Relaxed structures: amorphous Sb20In6Te74

A learned potential made each cell by melting and quenching, and DFT then relaxed it at 0 K.

A cell of the glass, with its volume free (6 In, 20 Sb and 74 Te atoms), relaxed in r2SCAN+rVV10:
100
Lattice="15.304 0 0 0 15.304 0 0 0 15.304" pbc="T T T"
Te 9.826 7.871 0.009
Te 0.844 0.272 0.057
Te 5.963 5.158 0.236
In 2.727 13.498 0.161
Te 14.094 3.512 0.485
Sb 4.872 2.246 0.829
Te 13.54 6.205 0.841
Te 9.253 0.457 1.18
Te 3.285 7.044 1.17
Te 5.071 14.624 1.355
Te 2.438 11.117 1.552
Sb 8.696 11.111 1.682
Te 12.108 15.255 1.66
Te 9.926 3.431 2.218
Sb 11.045 6.685 2.352
In 5.285 9.091 2.42
Te 2.045 3.63 2.584
Sb 12.746 2.427 2.779
Te 1.29 8.052 2.82
Te 12.068 9.335 2.994
Te 14.879 0.196 3.156
Te 6.471 11.811 3.296
Te 6.404 2.735 3.643
Te 7.693 7.856 3.607
Te 3.334 14.999 3.747
Te 10.457 12.009 3.915
Te 0.643 5.458 4.028
In 2.856 11.853 4.217
Te 4.146 4.016 4.513
Sb 6.051 0.001 4.653
Te 3.464 8.82 4.731
Te 12.63 5.373 4.77
Te 9.803 2.45 4.914
Sb 7.964 10.12 5.227
Te 0.181 11.716 5.191
Te 9.297 14.203 5.247
Te 13.342 15.032 5.484
Sb 9.986 5.254 5.795
Sb 12.39 9.757 5.757
Te 14.421 7.754 6.011
Te 4.646 12.435 6.339
Te 1.977 0.351 6.466
Sb 12.687 2.515 6.777
Te 10.186 8.341 6.751
Te 5.42 9.777 6.844
Te 5.636 1.16 7.179
Te 6.572 4.572 7.195
Te 2.58 5.941 7.202
Sb 0.051 13.737 7.199
Te 0.841 9.626 7.373
Te 8.275 12.896 7.58
Te 7.062 7.085 8.221
Te 15.062 3.03 8.33
Te 10.993 4.639 8.348
Te 11.471 0.588 8.511
Te 4.076 4.256 8.734
Te 10.885 12.242 8.656
Sb 13.644 6.055 8.788
In 3.51 14.813 8.803
Te 2.402 12.172 9
Sb 7.879 0.216 9.082
Te 1.286 7.397 9.287
Te 12.953 8.784 9.574
Sb 14.499 0.464 9.687
Sb 10.219 9.506 9.661
Te 6.785 10.712 9.922
Te 13.584 12.636 10.249
Te 5.756 14.626 10.639
Sb 5.774 6.324 10.757
Te 4.535 9.095 10.778
Te 7.386 3.605 10.85
Te 1.725 0.344 11.036
Sb 11.02 1.954 11.018
Te 2.059 4.057 11.121
Te 9.871 6.542 11.105
Te 13.264 4.707 11.356
Sb 1.067 12.661 11.508
Te 0.777 9.556 11.648
Te 9.4 15.07 11.698
Sb 5.019 2.305 12.026
Te 7.91 11.835 12.17
Te 13.398 0.959 12.33
Te 10.498 10.679 12.483
Te 0.257 5.639 12.566
Sb 12.112 13.403 12.567
Te 7.734 7.314 12.68
Te 13.438 9.169 12.715
Te 3.746 12.709 12.953
Te 4.152 4.908 13.218
In 4.223 9.978 13.541
In 7.914 4.339 13.619
Sb 11.57 6.421 13.599
Te 6.794 1.484 14.13
Te 2.038 8.272 14.051
Te 2.552 2.252 14.3
Te 10.582 3.776 14.268
Te 14.333 12.786 14.461
Te 6.428 9.502 15.13
Te 9.096 13.239 15.206
Te 13.835 10.217 15.276

A cell of the glass, with its volume free (6 In, 20 Sb and 74 Te atoms), relaxed in r2SCAN+rVV10:
100
Lattice="15.2213 0 0 0 15.2213 0 0 0 15.2213" pbc="T T T"
Te 3.215 12.801 0.307
Te 10.038 4.355 0.736
Te 13.335 6.577 0.745
Te 11.765 11.23 0.71
Te 5.122 5.033 0.814
Te 9.351 8.914 1.204
In 13.783 9.326 1.166
Te 6.631 15.002 1.232
Te 2.619 1.4 1.326
Sb 9.384 14.194 1.28
Sb 0.366 3.1 1.378
Te 2.232 8.206 1.52
Te 12.841 15.144 2
Te 6.765 2.433 2.195
Te 15.099 13.14 2.165
Te 10.33 1.345 2.487
Te 7.348 7.416 2.535
Sb 5.503 9.543 2.531
Te 7.592 11.566 3.14
Te 1.391 5.173 3.352
Te 3.546 12.433 3.35
Te 0.205 9.702 3.478
Te 11.053 8.797 3.593
Te 13.16 5.482 3.681
Te 14.374 1.642 3.826
Sb 1.399 14.855 3.85
Te 10.335 5.723 4.332
Sb 5.956 13.587 4.396
Te 3.759 1.853 4.907
Te 6.506 2.809 4.922
Te 3.856 7.513 4.875
In 9.681 10.766 5.093
Te 11.542 12.927 5.059
Te 9.76 3.14 5.298
Sb 14.861 7.637 5.407
Te 0.877 3.499 5.567
Te 7.402 6.734 6.124
Sb 5.811 9.348 6.085
Sb 14.135 11.59 6.133
Te 4.317 12.051 6.173
Te 8.473 14.871 6.234
Te 13.587 4.613 6.433
Te 12.48 8.787 6.355
Te 0.669 13.859 6.421
Te 12.343 0.767 6.812
Te 3.34 5.85 6.989
Te 1.202 9.623 7.172
Te 3.83 0.565 7.367
Te 5.969 4.875 7.67
Te 8.82 10.633 7.744
Sb 10.712 13.909 7.755
Te 9.166 3.797 8.038
Te 0.578 1.555 8.347
In 8.79 7.889 8.34
Sb 7.269 0.613 8.622
Te 4.595 9.134 8.595
Te 13.511 12.309 8.838
Te 10.718 5.905 8.949
Sb 13.094 2.38 9.004
Sb 15.036 6.419 9.348
Te 4.434 2.5 9.405
Te 12.956 8.469 9.588
Te 2.508 12.417 9.717
Te 6.364 13.415 9.727
Te 1.868 3.64 9.819
Sb 0.262 10.377 9.756
Te 9.702 0.628 10.118
Te 6.434 7.723 10.135
Sb 0.251 14.33 10.737
Te 1.699 7.66 11.026
Te 10.634 11.661 11.211
Te 12.943 0.721 11.283
Te 13.679 5.052 11.439
Te 4.915 4.68 11.735
Te 6.852 10.124 11.735
In 8.651 13.736 11.825
Te 3.623 11.203 11.935
Sb 8.132 4.21 11.985
Te 6.338 0.364 12.088
Te 9.469 9.152 12.124
Te 2.316 0.48 12.393
Te 13.03 8.953 12.383
Sb 0.241 2.701 12.479
Te 14.844 12.546 12.938
Te 10.854 3.9 13.339
Te 7.781 6.636 13.333
Sb 15.077 7.152 13.267
In 4.911 13.38 13.352
In 12.051 12.629 13.506
Te 7.406 2.314 13.995
Sb 4.38 3.106 14.02
Te 10.447 15.01 13.969
Te 7.4 12.203 14.147
Te 1.668 4.501 14.195
Sb 10.539 6.727 14.524
Te 4.067 7.25 14.65
Te 13.766 1.475 14.653
Te 0.95 9.68 14.712
Te 5.772 9.637 14.851
Sb 1.068 14.661 14.954

A cell of the glass, with its volume free (6 In, 20 Sb and 74 Te atoms), relaxed in r2SCAN+rVV10:
100
Lattice="15.2418 0 0 0 15.2418 0 0 0 15.2418" pbc="T T T"
Te 2.707 2.726 0.036
Te 8.632 5.099 0.806
Te 5.991 10.92 0.826
In 12.562 2.265 1.026
Sb 10.397 13.399 1.019
Te 14.72 0.378 1.146
Sb 8.495 1.605 1.189
Te 5.228 2.719 1.188
Te 4.875 6.747 1.435
Sb 12.811 10.442 1.559
Te 1.043 6.579 1.806
Te 10.103 10.792 2.224
Te 7.868 14.253 2.364
Sb 1.501 1.948 2.518
Te 6.993 8.125 2.519
Te 3.799 14.952 2.84
Te 14.929 4.414 3.041
Te 2.71 9.917 3.008
Te 10.617 2.046 3.156
Te 11.188 5.166 3.371
Te 12.348 7.766 3.624
Sb 15.211 8.4 3.677
Te 13.911 12.032 3.797
Te 12.176 14.241 3.864
Te 3.557 4.233 4.129
In 3.128 12.474 4.269
Sb 8.596 5.682 4.447
Te 7.155 2.286 4.453
Te 5.938 12.032 4.639
Sb 4.588 1.308 5.151
Te 13.171 2.755 5.236
In 8.484 14.871 5.199
Te 0.829 0.356 5.328
Te 9.498 8.236 5.296
Te 5.158 6.334 5.38
In 3.298 8.493 5.435
Sb 1.211 4.243 5.762
Te 9.391 11.951 5.866
Te 0.813 7.128 6.135
Te 13.076 10.194 6.082
Sb 13.361 0.165 6.344
Te 1.781 13.244 6.552
Te 5.954 14.374 6.669
Te 8.787 4.052 6.924
Te 7.197 8.356 6.942
Te 11.665 6.409 7.098
Sb 6.99 11.192 7.165
Te 10.309 0.435 7.296
Te 3.52 10.471 7.475
Sb 5.704 3.968 7.602
Te 13.229 12.352 7.834
Te 13.293 4.089 7.88
Te 2.82 4.36 8.324
Sb 10.44 12.983 8.441
Te 12.919 8.39 8.628
Te 1.065 9.881 8.637
Te 6.052 1.307 8.844
Te 9.431 5.978 8.85
Sb 2.88 1.542 9.052
Te 15.042 1.727 9.057
Te 4.747 7.839 9.118
Te 6.173 5.523 9.979
Te 10.097 9.961 9.95
Te 7.418 13.479 10.114
Te 9.532 2.231 10.351
Te 15.093 14.484 10.485
Te 13.068 5.228 10.676
Sb 2.221 8.054 10.652
Te 2.574 13.849 10.682
Te 7.603 10.816 10.909
Te 14.116 10.65 11.086
Te 11.768 13.986 11.088
Te 0.289 3.968 11.393
Te 11.957 2.7 11.547
Te 3.262 2.594 11.633
Te 3.536 10.298 11.849
Te 7.527 3.205 12.226
Sb 8.998 14.793 12.166
Sb 11.539 11.334 12.258
Te 10.213 6.906 12.398
Te 14.774 8.384 12.715
Sb 1.382 11.808 13.022
Te 3.227 6.167 13.105
Te 6.553 7.745 13.073
In 2.435 0.346 13.158
Te 14.847 0.168 13.356
Te 6.685 0.852 13.59
Sb 10.284 4.374 13.775
Te 0.565 5.472 13.851
Te 8.912 12.47 13.919
Te 5.842 12.977 14.126
Sb 4.157 8.642 14.421
Te 10.644 8.65 14.504
Te 10.66 0.936 14.574
Sb 6.157 4.965 14.724
Te 0.776 9.649 14.905
Te 13.049 12.535 14.904
Te 3.069 13.328 14.907
Te 12.789 4.828 15.155
In 7.961 9.039 15.184

A cell of the glass, with its volume free (6 In, 20 Sb and 74 Te atoms), relaxed in r2SCAN+rVV10:
100
Lattice="15.3015 0 0 0 15.3015 0 0 0 15.3015" pbc="T T T"
Sb 10.951 4.07 0.376
Te 8.989 2.054 0.481
Te 3.858 4.829 0.811
Sb 14.351 9.145 0.848
Te 0.905 13.678 1.124
Te 5.338 11.734 1.15
Te 14.53 5.178 1.381
Sb 3.065 7.759 1.511
Te 12.212 11.07 1.658
Te 6.669 5.483 1.954
Sb 10.866 8 1.994
Te 6.339 9.192 2.021
Sb 3.089 15.253 2.025
Te 0.737 1.69 2.122
Te 1.633 10.251 2.073
Te 12.384 2.103 2.201
Te 9.27 12.815 2.161
Te 6.658 13.695 2.717
Te 9.61 5.482 2.763
Sb 2.05 4.349 3.073
Te 13.504 7.064 3.179
In 8.392 10.553 3.516
Te 10.098 1.531 3.648
Te 4.446 2.882 4.05
Te 2.262 7.075 4.088
Te 13.62 14.229 4.337
Te 3.273 14.371 4.692
Sb 12.43 4.217 4.801
Sb 1.003 12.356 4.896
Te 10.117 8.939 4.979
Sb 12.024 11.897 4.981
Te 14.159 10.031 5.116
Sb 5.125 5.399 5.23
Te 0.795 1.474 5.457
Te 6.963 0.012 5.623
Te 15.227 4.137 5.612
Te 6.429 10.796 5.593
Te 7.746 4.219 5.769
Te 2.661 10.263 6.035
Te 11.264 1.973 6.176
Te 7.641 8.351 6.484
Te 11.948 6.359 6.645
Te 9.371 14.036 6.648
Sb 3.445 1.921 6.735
Sb 13.732 14.873 7.078
Te 6.825 2.176 7.384
Te 3.529 4.658 7.463
Te 0.627 7.211 7.51
Te 0.765 13.207 7.564
Te 11.995 12.606 7.744
In 7.671 12.092 7.829
Sb 15.18 9.993 7.909
Te 9.303 5.62 8.185
Te 5.078 8.184 8.401
In 3.834 10.838 8.534
Sb 13.523 6.45 9.141
Te 14.103 3.34 9.241
Te 8.934 10.004 9.237
Te 5.428 13.024 9.291
Te 1.959 1.365 9.387
Te 12.809 9.218 9.416
Te 10.909 1.502 9.633
Te 8.589 15.244 9.81
Te 7.039 4.967 9.99
Sb 2.145 7.331 10.026
Te 4.534 1.076 10.459
Te 1.89 10.128 10.498
Te 10.794 6.221 10.607
Te 1.017 3.935 10.77
Sb 6.614 7.692 10.773
Te 14.783 13.153 10.899
Te 14.197 0.556 11.207
Te 11.857 12.533 11.324
Te 9.084 11.711 11.464
Sb 9.822 3.745 11.679
Te 15.206 6.572 11.682
Te 5.277 10.979 12.098
Te 7.721 0.565 12.34
Te 4.591 3.065 12.297
Sb 11.593 0.243 12.351
Te 2.112 13.738 12.414
Te 4.573 6.715 12.544
Te 12.282 3.103 13.067
Te 10.661 9.443 13.162
Te 14.871 10.485 13.605
Te 8.991 5.637 13.816
Te 4.135 9.137 13.923
Te 4.622 14.221 13.86
In 0.165 15.221 13.962
In 7.257 11.552 14.097
In 12.304 11.872 14.164
Te 8.704 14.003 14.255
Te 12.187 7.481 14.638
Te 4.347 1.485 14.772
Te 0.64 2.576 14.769
Sb 1.986 11.586 14.75
Sb 7.05 3.906 14.902
Te 12.834 14.642 14.928
Te 0.859 6.869 15.097
Te 8.468 9.139 15.074

A cell of the glass, with its volume free (6 In, 20 Sb and 74 Te atoms), relaxed in r2SCAN+rVV10:
100
Lattice="15.2402 0 0 0 15.2402 0 0 0 15.2402" pbc="T T T"
Te 5.577 5.747 0.111
Sb 13.898 6.227 0.211
Sb 9.898 0.744 0.299
Sb 13.802 2.311 0.601
Te 8.383 11.193 0.704
Sb 6.114 13.829 0.652
Te 2.923 5.15 0.774
Sb 2.387 0.579 0.937
In 6.402 2.901 1.001
Te 13.946 11.737 1.248
Te 4.406 9.552 1.904
Te 11.106 2.833 2.101
Te 7.795 0.587 2.231
Te 12.083 6.898 2.326
Te 0.863 8.158 2.392
Te 15.149 0.145 2.548
Te 11.403 13.54 2.516
Te 3.707 14.002 2.599
Te 3.898 3.265 2.679
Te 15.194 4.259 2.685
Sb 1.973 10.812 2.684
Sb 5.893 6.677 2.89
Te 8.072 8.558 2.877
Te 7.943 4.582 3.202
Sb 13.667 8.779 3.799
Te 10.754 10.939 3.924
In 6.071 10.084 4.187
Sb 1.013 2.072 4.357
Te 5.488 1.185 4.485
Sb 12.946 4.489 4.454
Te 10.339 1.765 4.654
Te 6.454 12.766 4.709
Te 15.084 12.881 4.651
Te 12.239 15.008 4.74
Te 1.775 6.198 5.155
Te 2.754 10.306 5.338
Te 6.827 3.518 5.501
Te 10.928 8.285 5.483
Te 14.404 6.764 5.836
In 9.017 12.13 5.772
Te 5.179 7.991 5.875
Te 1.931 14.425 5.918
Te 14.123 2.437 6.203
Te 0.105 10.63 6.392
Te 7.645 6.802 6.46
Te 4.425 0.887 7.146
Te 12.335 11.566 7.183
Te 8.989 14.601 7.208
Te 1.944 4.23 7.349
Te 11.283 5.201 7.551
In 6.057 13.801 7.642
Te 4.508 4.899 7.914
Te 8.376 10.493 7.991
Sb 10.948 9.275 8.139
Te 3.986 11.616 8.094
Sb 1.279 13.422 8.535
Sb 13.854 4.841 8.8
Te 1.378 8.081 8.903
Sb 11.153 1.737 9.026
Te 9.282 3.898 9.087
Te 13.913 14.721 9.09
Te 7.285 6.743 9.251
Te 4.506 7.436 9.342
Sb 13.46 11.969 9.739
In 9.278 13.147 9.67
Te 2.985 0.114 9.865
Te 1.545 2.445 9.971
Te 14.066 7.424 10.092
Te 6.252 2.565 10.418
Te 6.616 13.712 10.501
Te 4.365 10.95 10.745
Te 12.896 3.102 10.887
Te 11.064 11.487 11.126
Te 10.263 0.299 11.266
In 1.956 9.495 11.297
Sb 3.17 5.683 11.452
Te 11.437 6.623 11.721
Sb 14.941 0.881 12.045
Te 7.755 9.412 11.958
Sb 8.644 6.746 12.206
Sb 7.482 0.81 12.309
Te 15.174 11.117 12.32
Te 5.686 4.469 12.416
Te 0.176 5.102 12.464
Te 3.757 13.432 12.624
Te 3.161 7.84 13.269
Te 13.015 8.241 13.508
Te 0.946 2.837 13.867
Te 8.416 13.253 13.981
Te 1.291 14.083 13.99
Te 12.976 0.119 14.09
Te 8.559 2.954 14.107
Te 5.016 0.787 14.342
Te 12.109 12.056 14.443
Te 12.119 4.277 14.504
Sb 6.801 9.182 14.597
Te 4.468 11.554 14.591
Te 10.859 9.604 14.861
Te 0.26 9.876 14.907
Te 8.732 6.913 15.022

A cell of the glass, with its volume free (6 In, 20 Sb and 74 Te atoms), relaxed in r2SCAN+rVV10:
100
Lattice="15.3325 0 0 0 15.3325 0 0 0 15.3325" pbc="T T T"
Te 11.996 4.184 0.032
Te 0.113 6.388 0.344
Te 0.297 10.544 0.606
Te 7.366 12.069 0.731
Te 9.886 7.599 0.925
Te 12.531 8.821 1.026
Sb 4.618 1.99 1.129
Sb 2.74 5.965 1.333
Te 11.498 13.537 1.289
Te 14.248 13.198 1.412
Te 8.364 0.605 1.509
Sb 14.296 4.107 1.688
Te 1.865 1.395 1.924
Te 4.431 9.839 2.456
Sb 5.348 12.799 2.613
Sb 10.569 3.36 2.839
Te 6.129 7.331 3.044
Te 12.72 1.521 3.141
Te 6.067 4.262 3.124
Te 12.221 5.623 3.218
Te 0.328 9.425 3.191
Te 8.669 8.418 3.454
Te 6.642 0.027 3.56
Te 1.832 4.4 3.564
Sb 13.131 10.963 3.55
Sb 1.609 12.193 3.935
Te 10.653 12.9 3.851
Te 3.107 14.686 4.646
Te 7.011 12.479 4.934
Te 4.534 2.845 5.041
Te 2.477 6.715 5.047
Te 11.943 9.041 5.433
Te 14.556 12.725 5.435
Te 9.637 3.132 5.64
Te 10.409 14.948 5.835
Te 15.307 0.57 6.033
Sb 12.57 1.718 5.964
Te 3.116 10.837 5.975
Te 7.387 9.75 6.063
Te 13.357 5.011 6.25
In 4.444 5.336 6.515
Te 10.623 5.531 6.608
Sb 10.067 10.768 6.58
Sb 4.407 13.358 6.752
Te 7.158 5.985 7.004
Te 1.24 2.84 7.108
Te 5.85 1.403 7.203
Te 14.829 8.784 7.462
Sb 0.741 11.52 8.022
Te 12.166 13.457 8.166
Te 7.671 13.081 8.378
Te 1.52 7.094 8.457
In 3.399 1.774 8.711
Te 2.256 14.203 8.672
Sb 14.547 4.493 9.007
Sb 6.89 4.126 9.165
Te 5.731 8.652 9.202
Te 10.277 9.563 9.213
Te 3.978 4.68 9.267
Te 10.039 3.05 9.418
Sb 4.841 11.3 9.438
Te 13.254 2.026 9.698
In 13.129 9.408 9.748
In 10.028 12.387 9.695
Te 13.98 12.23 10.006
Te 12.377 6.195 10.072
Te 7.036 15.268 10.204
Te 2.156 10.649 10.389
Te 9.7 0.545 10.689
Te 0.371 1.189 10.789
Te 7.969 6.125 10.974
Sb 1.712 7.792 11.228
In 3.008 13.859 11.504
Te 3.465 1.385 11.568
Te 4.551 7.857 11.593
Te 0.761 4.894 11.81
Sb 10.232 4.496 11.891
Te 5.331 12.286 12.031
Te 6.222 2.132 12.308
Te 14.132 9.023 12.372
Te 9.454 12.867 12.4
Sb 13.719 6.227 12.637
Te 10.389 8.617 12.657
Te 12.793 2.881 12.945
Te 7.763 9.474 12.966
In 15.02 0.007 13.324
Sb 6.198 5.319 13.279
Te 12.031 12.327 13.251
Te 8.963 2.299 13.388
Te 12.234 0.119 13.453
Te 1.156 13.033 13.453
Te 2.291 8.942 14.46
Te 3.641 4.072 14.685
Sb 7.128 14.516 14.672
Te 6.789 7.746 14.878
Te 0.501 2.215 14.99
Sb 10.574 10.297 14.956
Te 8.119 4.367 15.116
Te 4.445 10.596 15.104
Te 4.372 14.726 15.179
